Relaxed crystal structures

Cd3Cr8GeS16 (P-4m2), relaxed in r2SCAN:
{"group": "P-4m2", "cell": {"a": 7.281, "c": 10.293}, "sites": [["Cd", "1a", 0, 0, 0], ["Cd", "2g", 0, 0.5, 0.2496], ["Cr", "4j", 0.2491, 0, 0.3746], ["Cr", "4k", 0.2497, 0.5, 0.8756], ["Ge", "1c", 0.5, 0.5, 0.5], ["S", "4j", 0.2199, 0, 0.6098], ["S", "4j", 0.2805, 0, 0.1402], ["S", "4k", 0.2188, 0.5, 0.6404], ["S", "4k", 0.2807, 0.5, 0.11]]}

Cd3InCr8AsS15 (Pm), relaxed in r2SCAN:
{"group": "Pm", "cell": {"a": 7.307, "b": 7.29, "c": 10.318, "beta": 90.12}, "sites": [["In", "1a", 0.9997, 0, -0.0012], ["Cd", "1b", 0.4999, 0.5, 0.5008], ["Cd", "1b", 0.0058, 0.5, 0.7479], ["Cd", "1a", 0.499, 0, 0.2496], ["Cr", "1a", 0.2502, 0, 0.6201], ["Cr", "1a", 0.7516, 0, 0.6244], ["Cr", "1b", 0.7474, 0.5, 0.1249], ["Cr", "1b", 0.2523, 0.5, 0.1235], ["Cr", "2c", -0.0014, 0.2496, 0.3752], ["Cr", "2c", 0.5045, 0.7441, 0.8761], ["S", "1a", 0.2165, 0, 0.3835], ["S", "1a", 0.7792, 0, 0.3904], ["S", "1b", 0.7321, 0.5, 0.8919], ["S", "1b", 0.2845, 0.5, 0.8901], ["S", "2c", 0.0007, 0.2197, 0.6075], ["S", "2c", 0.5007, 0.7176, 0.1105], ["As", "1a", 0.2811, 0, 0.8599], ["S", "1a", 0.7191, 0, 0.8623], ["S", "1b", 0.7796, 0.5, 0.3597], ["S", "1b", 0.2186, 0.5, 0.3586], ["S", "2c", -0.0031, 0.2791, 0.14], ["S", "2c", 0.5016, 0.781, 0.6407]]}

Cd3Cr9S16 (P-4m2), relaxed in r2SCAN:
{"group": "P-4m2", "cell": {"a": 7.312, "c": 10.012}, "sites": [["Cd", "1a", 0, 0, 0], ["Cd", "2g", 0, 0.5, 0.2514], ["Cr", "4j", 0.2522, 0, 0.3783], ["Cr", "4k", 0.2523, 0.5, 0.8714], ["Cr", "1c", 0.5, 0.5, 0.5], ["S", "4j", 0.215, 0, 0.6153], ["S", "4j", 0.285, 0, 0.1394], ["S", "4k", 0.2226, 0.5, 0.6237], ["S", "4k", 0.2822, 0.5, 0.1118]]}

Cd3Cr9AsS15 (Pm), relaxed in r2SCAN:
{"group": "Pm", "cell": {"a": 7.251, "b": 7.318, "c": 10.138, "beta": 89.91}, "sites": [["Cr", "1a", 0.996, 0, 0.001], ["Cd", "1b", 0.5106, 0.5, 0.4933], ["Cd", "1b", 0.0158, 0.5, 0.7378], ["Cd", "1a", 0.5086, 0, 0.2377], ["Cr", "1a", 0.256, 0, 0.6169], ["Cr", "1a", 0.7605, 0, 0.6176], ["Cr", "1b", 0.7631, 0.5, 0.1121], ["Cr", "1b", 0.2616, 0.5, 0.1126], ["Cr", "2c", 0.0096, 0.2481, 0.3621], ["Cr", "2c", 0.5123, 0.7479, 0.8697], ["S", "1a", 0.2274, 0, 0.3758], ["S", "1a", 0.7898, 0, 0.3792], ["S", "1b", 0.7359, 0.5, 0.8778], ["S", "1b", 0.2965, 0.5, 0.878], ["S", "2c", 0.0088, 0.2194, 0.5985], ["S", "2c", 0.5128, 0.7152, 0.1042], ["As", "1a", 0.2716, 0, 0.8677], ["S", "1a", 0.738, 0, 0.8618], ["S", "1b", 0.7926, 0.5, 0.3491], ["S", "1b", 0.2276, 0.5, 0.3494], ["S", "2c", 0.0117, 0.2755, 0.1174], ["S", "2c", 0.5087, 0.7835, 0.6329]]}

Cd6GaCr16GeAsS31 (Cm), relaxed in r2SCAN:
{"group": "Cm", "cell": {"a": 14.512, "b": 14.547, "c": 10.271, "beta": 90.17}, "sites": [["Ga", "2a", 1.0003, 0, 0.0002], ["Ge", "2a", 0.5004, 0, 0.0019], ["Cd", "4b", 0.25, 0.2493, 0.5015], ["Cd", "4b", 0.0011, 0.2495, 0.7486], ["Cd", "2a", 0.2504, 0, 0.248], ["Cd", "2a", 0.7487, 0, 0.2513], ["Cr", "2a", 0.1241, 0, 0.6236], ["Cr", "2a", 0.6261, 0, 0.6243], ["Cr", "2a", 0.3751, 0, 0.625], ["Cr", "2a", 0.8772, 0, 0.6273], ["Cr", "4b", 0.3742, 0.2538, 0.1244], ["Cr", "4b", 0.125, 0.2469, 0.1233], ["Cr", "4b", -0.0004, 0.1227, 0.374], ["Cr", "4b", 0.4996, 0.1266, 0.3741], ["Cr", "4b", 0.2511, 0.1273, 0.8774], ["Cr", "4b", 0.7513, 0.1249, 0.8774], ["S", "2a", 0.11, 0, 0.3859], ["S", "2a", 0.6087, 0, 0.3892], ["S", "2a", 0.3904, 0, 0.3894], ["S", "2a", 0.8887, 0, 0.3929], ["S", "4b", 0.3624, 0.2533, 0.8907], ["S", "4b", 0.1416, 0.2513, 0.8894], ["S", "4b", 0.0004, 0.1102, 0.6072], ["S", "4b", 0.5006, 0.1101, 0.6091], ["S", "4b", 0.2526, 0.1416, 0.111], ["S", "4b", 0.7469, 0.1401, 0.1112], ["As", "2a", 0.1346, 0, 0.8675], ["S", "2a", 0.6405, 0, 0.8596], ["S", "2a", 0.361, 0, 0.8618], ["S", "2a", 0.8659, 0, 0.8705], ["S", "4b", 0.3899, 0.2521, 0.3589], ["S", "4b", 0.1095, 0.2478, 0.358], ["S", "4b", -0.0018, 0.1313, 0.1341], ["S", "4b", 0.499, 0.145, 0.1383], ["S", "4b", 0.2499, 0.1094, 0.6426], ["S", "4b", 0.7517, 0.1095, 0.6426]]}

Cd3GaCr8AsS15 (Pm), relaxed in r2SCAN:
{"group": "Pm", "cell": {"a": 7.253, "b": 7.235, "c": 10.265, "beta": 90.17}, "sites": [["Ga", "1a", 0.9996, 0, -0.0013], ["Cd", "1b", 0.5001, 0.5, 0.5009], ["Cd", "1b", 0.0053, 0.5, 0.7481], ["Cd", "1a", 0.499, 0, 0.2495], ["Cr", "1a", 0.2489, 0, 0.6235], ["Cr", "1a", 0.7536, 0, 0.6271], ["Cr", "1b", 0.7491, 0.5, 0.122], ["Cr", "1b", 0.2503, 0.5, 0.1207], ["Cr", "2c", -0.0013, 0.2479, 0.3723], ["Cr", "2c", 0.5042, 0.7466, 0.879], ["S", "1a", 0.2186, 0, 0.3855], ["S", "1a", 0.7775, 0, 0.392], ["S", "1b", 0.7302, 0.5, 0.8903], ["S", "1b", 0.2855, 0.5, 0.8888], ["S", "2c", 0.001, 0.2215, 0.606], ["S", "2c", 0.5004, 0.7168, 0.1115], ["As", "1a", 0.2693, 0, 0.8674], ["S", "1a", 0.7319, 0, 0.8703], ["S", "1b", 0.7799, 0.5, 0.3566], ["S", "1b", 0.2184, 0.5, 0.3554], ["S", "2c", -0.0034, 0.2669, 0.1325], ["S", "2c", 0.502, 0.7813, 0.6438]]}

Cd3InCr8AsSe3S12 (Pm), relaxed in r2SCAN:
{"group": "Pm", "cell": {"a": 7.364, "b": 7.366, "c": 10.411, "beta": 90.1}, "sites": [["In", "1a", 0.9971, 0, 0.0007], ["Cd", "1b", 0.5146, 0.5, 0.5116], ["Cd", "1b", 0.0252, 0.5, 0.7366], ["Cd", "1a", 0.5135, 0, 0.2383], ["Cr", "1a", 0.2488, 0, 0.6232], ["Cr", "1a", 0.7498, 0, 0.6258], ["Cr", "1b", 0.7486, 0.5, 0.1265], ["Cr", "1b", 0.253, 0.5, 0.119], ["Cr", "2c", -0.008, 0.2489, 0.3747], ["Cr", "2c", 0.5027, 0.7479, 0.8756], ["Se", "1a", 0.2244, 0, 0.379], ["S", "1a", 0.7765, 0, 0.3915], ["Se", "1b", 0.7425, 0.5, 0.8854], ["S", "1b", 0.2895, 0.5, 0.8873], ["S", "2c", -0.0004, 0.2164, 0.6056], ["S", "2c", 0.5024, 0.7148, 0.1071], ["As", "1a", 0.2772, 0, 0.8619], ["S", "1a", 0.7177, 0, 0.8631], ["S", "1b", 0.7782, 0.5, 0.3603], ["Se", "1b", 0.2259, 0.5, 0.3621], ["S", "2c", -0.0038, 0.2802, 0.1406], ["S", "2c", 0.5007, 0.7844, 0.6432]]}

Cd3InCr8AsSe3S12 (P1), relaxed in r2SCAN:
{"group": "P1", "cell": {"a": 7.374, "b": 7.352, "c": 10.419, "alpha": 90.02, "beta": 90.19, "gamma": 90.02}, "sites": [["In", "1a", -0.0001, 0.0039, -0.0028], ["Cd", "1a", 0.5179, 0.4957, 0.5076], ["Cd", "1a", 0.0052, 0.5185, 0.7567], ["Cd", "1a", 0.4939, 0.9816, 0.2582], ["Cr", "1a", 0.251, 0.9954, 0.6205], ["Cr", "1a", 0.7468, 0.9956, 0.6261], ["Cr", "1a", 0.7507, 0.5043, 0.1241], ["Cr", "1a", 0.2495, 0.5042, 0.1191], ["Cr", "1a", 0.994, 0.2487, 0.3711], ["Cr", "1a", 0.994, 0.7559, 0.3759], ["Cr", "1a", 0.5046, 0.2524, 0.8716], ["Cr", "1a", 0.5046, 0.7435, 0.877], ["S", "1a", 0.2105, 0.0007, 0.3856], ["S", "1a", 0.7748, 0.0004, 0.393], ["S", "1a", 0.7292, 0.4999, 0.8931], ["S", "1a", 0.2879, 0.4993, 0.8886], ["Se", "1a", -0.0016, 0.2283, 0.612], ["S", "1a", -0.002, 0.7837, 0.6072], ["Se", "1a", 0.5005, 0.2725, 0.1132], ["S", "1a", 0.5006, 0.7149, 0.109], ["As", "1a", 0.2811, -0.0025, 0.8589], ["S", "1a", 0.7183, -0.002, 0.862], ["S", "1a", 0.7828, 0.5024, 0.3572], ["Se", "1a", 0.2262, 0.5026, 0.3614], ["S", "1a", 0.9969, 0.2829, 0.1373], ["S", "1a", 0.9967, 0.7271, 0.14], ["S", "1a", 0.5009, 0.2128, 0.64], ["S", "1a", 0.5011, 0.7769, 0.643]]}
